Relaxed structures: P-3m1 CaMg2N2(0001) on Pn-3m Cu2O(111)

3 cells of CaMg2N2(0001) on 1 of Cu2O(111), with [01-10] along [10-1]; the film is strained by −1.7% and −1.7% in the plane and +1.3% along its normal. The learned potential PET-MAD placed the film on the substrate, for up to three pairs of terminations. DFT then relaxed up to 6 Å on each side of the interface, with the rest of the substrate held and the rest of the film rigid, and the same atoms of each slab alone.

The interface (9 Ca, 36 Cu, 18 Mg, 18 N and 18 O atoms), relaxed in r2SCAN+rVV10:
99
Lattice="5.996 0 0 -2.998 5.1927 0 0 0 53.76" pbc="T T F"
O 3 1.224 7.355
Cu 1.522 0.423 8.011
Cu 4.491 0.457 8.025
Cu 2.971 2.905 8.021
Cu 0.072 2.359 8.247
O 2.999 4.689 8.511
O -0.015 3.45 9.797
Cu 3.003 4.962 10.348
Cu -0.007 5.174 10.376
Cu -1.495 2.601 10.463
Cu 1.473 2.615 10.477
O 2.986 1.71 10.984
O 0 0 12.182
Cu 0 1.731 12.794
Cu 2.998 1.731 12.794
Cu -1.499 4.327 12.794
Cu 1.499 4.327 12.794
O 0 3.462 13.406
O 2.998 1.731 14.629
Cu 1.499 0.865 15.242
Cu 4.497 0.865 15.242
Cu 0 3.462 15.242
Cu 2.998 3.462 15.242
O 0 0 15.853
O 0 3.462 17.077
Cu 0 0 17.689
Cu 2.998 0 17.689
Cu -1.499 2.596 17.689
Cu 1.499 2.596 17.689
O 2.998 1.731 18.301
O 0 0 19.525
Cu 0 1.731 20.137
Cu 2.998 1.731 20.137
Cu -1.499 4.327 20.137
Cu 1.499 4.327 20.137
O 0 3.462 20.749
O 2.998 1.731 21.973
Cu 1.499 0.865 22.585
Cu 4.497 0.865 22.585
Cu 0 3.462 22.585
Cu 2.998 3.462 22.585
O 0 0.002 23.134
O 0 3.47 24.414
Cu 3.001 5.152 24.947
Cu 1.528 2.566 25.031
Cu 4.466 2.556 25.021
Cu 3.007 0.039 25.077
O 2.995 1.743 25.846
O 3.022 5.09 26.765
Cu -0.025 1.691 27.069
Cu -1.403 4.202 27.097
Cu 1.458 4.232 27.177
Cu 2.913 2.102 27.793
O 0.016 3.339 27.849
Mg 0.665 2.51 29.619
Mg 3.883 0.562 29.697
N 2.822 2.4 29.666
Mg -2.111 4.248 29.677
N -0.177 0.704 30.499
N -0.186 4.188 30.653
Ca 1.774 0.672 31.983
Ca -1.095 2.448 32.014
Ca 1.775 4.251 32.037
N 3.821 0.731 33.641
N 0.823 2.456 33.638
N -2.189 4.184 33.637
Mg -0.176 0.727 34.213
Mg 2.818 2.453 34.195
Mg -0.188 4.193 34.195
Mg 3.817 0.726 35.925
Mg 0.818 2.457 35.925
Mg -2.179 4.188 35.925
N -0.181 0.726 36.495
N 2.817 2.457 36.495
N -0.181 4.188 36.495
Ca 1.817 0.726 38.126
Ca -1.181 2.457 38.126
Ca 1.817 4.188 38.126
N 3.817 0.726 39.758
N 0.819 2.457 39.758
N -2.179 4.188 39.758
Mg -0.181 0.726 40.326
Mg 2.817 2.457 40.326
Mg -0.181 4.188 40.326
Mg 3.817 0.725 42.043
Mg 0.819 2.456 42.043
Mg -2.179 4.187 42.043
N -0.181 0.725 42.595
N 2.817 2.456 42.595
N -0.181 4.187 42.595
Ca 1.823 0.728 44.238
Ca -1.175 2.459 44.238
Ca 1.823 4.189 44.238
N 3.818 0.722 45.847
N 0.82 2.453 45.847
N -2.179 4.184 45.847
Mg -0.181 0.723 46.456
Mg 2.817 2.453 46.456
Mg -0.181 4.184 46.456

The strained slab of P-3m1 CaMg2N2(0001) alone (9 Ca, 18 Mg and 18 N atoms), relaxed in r2SCAN+rVV10:
45
Lattice="5.996 0 0 -2.998 5.1927 0 0 0 30.24" pbc="T T F"
Mg 3.814 0.742 6.789
Mg 0.816 2.473 6.789
Mg -2.182 4.204 6.789
N -0.183 0.742 7.408
N 2.815 2.473 7.408
N -0.183 4.204 7.408
Ca 1.816 0.742 9.005
Ca -1.182 2.473 9.005
Ca 1.816 4.204 9.005
N 3.814 0.742 10.629
N 0.816 2.473 10.629
N -2.182 4.204 10.629
Mg -0.183 0.742 11.199
Mg 2.814 2.473 11.199
Mg -0.184 4.204 11.199
Mg 3.814 0.742 12.92
Mg 0.816 2.473 12.92
Mg -2.182 4.204 12.92
N -0.184 0.742 13.489
N 2.814 2.473 13.489
N -0.184 4.204 13.489
Ca 1.814 0.742 15.12
Ca -1.184 2.473 15.12
Ca 1.814 4.204 15.12
N 3.814 0.742 16.752
N 0.816 2.473 16.752
N -2.182 4.204 16.752
Mg -0.183 0.742 17.321
Mg 2.815 2.473 17.321
Mg -0.183 4.204 17.321
Mg 3.814 0.741 19.037
Mg 0.816 2.472 19.037
Mg -2.182 4.203 19.037
N -0.183 0.741 19.589
N 2.815 2.472 19.589
N -0.183 4.203 19.589
Ca 1.82 0.744 21.232
Ca -1.178 2.474 21.232
Ca 1.82 4.205 21.232
N 3.815 0.738 22.841
N 0.817 2.469 22.841
N -2.181 4.2 22.841
Mg -0.184 0.738 23.451
Mg 2.814 2.469 23.451
Mg -0.184 4.2 23.451
